Relaxed structures: Fdd2 PdF4(110) on P63/mmc MoSe2(0001)

1 cell of PdF4(110) on 4 of MoSe2(0001), with [001] along [1-100]; the film is strained by +2.6% and +1.0% in the plane and −0.6% along its normal. The learned potential PET-MAD placed the film on the substrate, for up to three pairs of terminations. DFT then relaxed up to 6 Å on each side of the interface, with the rest of the substrate held and the rest of the film rigid, and the same atoms of each slab alone.

The interface (56 F, 16 Mo, 14 Pd and 32 Se atoms), relaxed in r2SCAN+rVV10:
118
Lattice="0 5.733 0 -6.6199 0 0 0 0 61.44" pbc="T T F"
Se -4.96 0.955 6.593
Se -1.65 0.955 6.593
Se -6.615 3.822 6.593
Se -3.305 3.822 6.593
Mo -6.617 1.91 8.248
Mo -3.307 1.91 8.248
Mo -4.962 4.777 8.248
Mo -1.652 4.777 8.248
Se -4.962 0.954 9.897
Se -1.653 0.954 9.897
Se -6.617 3.821 9.897
Se -3.307 3.821 9.897
Se -3.31 1.911 13.182
Se 0 1.911 13.182
Se -4.965 4.777 13.182
Se -1.655 4.777 13.182
Mo -4.965 0.956 14.841
Mo -1.655 0.956 14.841
Mo -3.31 3.822 14.841
Mo 0 3.822 14.841
Se -3.31 1.911 16.5
Se 0 1.911 16.5
Se -4.965 4.777 16.5
Se -1.655 4.777 16.5
Se -4.965 0.956 19.745
Se -1.655 0.956 19.745
Se -3.31 3.822 19.745
Se 0 3.822 19.745
Mo -3.31 1.911 21.404
Mo 0 1.911 21.404
Mo -4.965 4.777 21.404
Mo -1.655 4.777 21.404
Se -4.965 0.956 23.063
Se -1.655 0.956 23.063
Se -3.31 3.822 23.063
Se 0 3.822 23.063
Se -6.595 0.01 26.248
Se -4.943 2.886 26.232
Se -1.625 2.887 26.231
Se -3.283 5.732 26.241
Mo -6.596 1.93 27.877
Mo -3.281 1.921 27.859
Mo -4.94 4.788 27.893
Mo -1.627 4.787 27.894
Se -6.593 0.028 29.549
Se -3.283 0.025 29.545
Se -4.921 2.862 29.524
Se -1.645 2.864 29.534
F -6.515 3.708 31.521
F -3.539 3.774 31.912
F -1.411 2.205 33.058
F -1.481 4.976 33.229
F -5.402 2.208 33.41
Pd -0.115 3.499 33.374
Pd -3.428 4.867 33.434
F -5.377 4.965 33.59
F -3.242 3.504 34.736
F -3.303 0.612 34.757
F -0.368 0.708 35.326
F -0.348 3.44 35.327
F -4.912 2.03 36.503
F -4.859 5.026 36.487
Pd -3.534 0.563 36.682
Pd -0.232 1.966 36.674
F -2.169 2.044 36.84
F -2.205 5.024 36.839
F -0.13 0.698 38.02
F -0.085 3.474 37.998
F -3.747 0.609 38.597
F -3.819 3.564 38.582
F -1.663 2.145 39.759
F -1.69 4.889 39.758
Pd -0.32 3.41 39.926
Pd -3.634 4.824 39.926
F -5.621 2.14 40.095
F -5.574 4.891 40.076
F -3.516 0.608 41.252
F -3.561 3.565 41.275
F -0.63 0.698 41.837
F -0.557 3.475 41.851
F -5.121 2.023 43.013
F -5.093 5.011 43.014
Pd -3.75 0.543 43.181
Pd -0.445 1.957 43.181
F -2.384 2.025 43.33
F -2.432 5.007 43.35
F -0.371 0.698 44.53
F -0.326 3.474 44.507
F -3.988 0.609 45.106
F -4.06 3.564 45.092
F -1.904 2.145 46.269
F -1.931 4.889 46.267
Pd -0.561 3.41 46.436
Pd -3.875 4.824 46.435
F -5.862 2.14 46.604
F -5.815 4.891 46.585
F -3.757 0.608 47.762
F -3.802 3.565 47.784
F -0.871 0.698 48.346
F -0.798 3.475 48.361
F -5.395 2.027 49.533
F -5.351 5.012 49.511
Pd -4.02 0.544 49.686
Pd -0.718 1.959 49.691
F -2.657 2.032 49.862
F -2.701 5.001 49.867
F -0.608 0.674 51.006
F -0.596 3.431 51.033
F -4.262 0.576 51.617
F -4.304 3.546 51.612
F -2.22 4.886 52.817
F -2.166 2.127 52.862
Pd -0.845 3.403 53.013
Pd -4.157 4.811 52.95
F -6.092 4.899 53.132
F -6.15 2.123 53.18
F -4.067 3.639 54.363
F -1.053 3.498 54.844

The strained slab of Fdd2 PdF4(110) alone (56 F and 14 Pd atoms), relaxed in r2SCAN+rVV10:
70
Lattice="0 5.733 0 -6.6199 0 0 0 0 38.4" pbc="T T F"
F -6.547 3.517 7.539
F -3.511 3.674 8.001
F -1.44 2.146 9.213
F -1.488 4.904 9.264
Pd -0.111 3.417 9.377
Pd -3.42 4.806 9.443
F -5.396 2.144 9.497
F -5.356 4.897 9.558
F -3.322 0.575 10.765
F -3.282 3.562 10.778
F -0.36 0.687 11.367
F -0.333 3.435 11.359
F -4.911 2.025 12.531
F -4.87 5.013 12.523
Pd -3.541 0.549 12.699
Pd -0.233 1.966 12.694
F -2.175 2.036 12.839
F -2.218 5.006 12.86
F -0.137 0.699 14.041
F -0.092 3.475 14.018
F -3.753 0.61 14.617
F -3.826 3.565 14.603
F -1.669 2.146 15.78
F -1.697 4.891 15.779
Pd -0.326 3.411 15.947
Pd -3.641 4.825 15.947
F -5.628 2.142 16.116
F -5.58 4.893 16.096
F -3.522 0.609 17.273
F -3.567 3.566 17.296
F -0.637 0.699 17.858
F -0.564 3.476 17.872
F -5.127 2.024 19.034
F -5.1 5.012 19.035
Pd -3.757 0.544 19.202
Pd -0.451 1.958 19.201
F -2.391 2.026 19.351
F -2.438 5.008 19.37
F -0.333 3.475 20.528
F -0.378 0.699 20.55
F -3.994 0.61 21.127
F -4.067 3.565 21.113
F -1.91 2.146 22.29
F -1.938 4.891 22.288
Pd -0.567 3.411 22.457
Pd -3.882 4.825 22.456
F -5.869 2.142 22.625
F -5.821 4.893 22.606
F -3.763 0.609 23.783
F -3.808 3.566 23.805
F -0.878 0.699 24.367
F -0.805 3.476 24.382
F -5.357 5.013 25.531
F -5.401 2.028 25.554
Pd -4.027 0.545 25.707
Pd -0.725 1.961 25.712
F -2.663 2.034 25.883
F -2.708 5.002 25.888
F -0.615 0.675 27.027
F -0.603 3.432 27.053
F -4.269 0.577 27.638
F -4.311 3.547 27.633
F -2.226 4.887 28.837
F -2.173 2.129 28.882
Pd -0.851 3.404 29.034
Pd -4.164 4.812 28.971
F -6.156 2.124 29.201
F -6.099 4.9 29.153
F -4.073 3.641 30.384
F -1.06 3.499 30.864
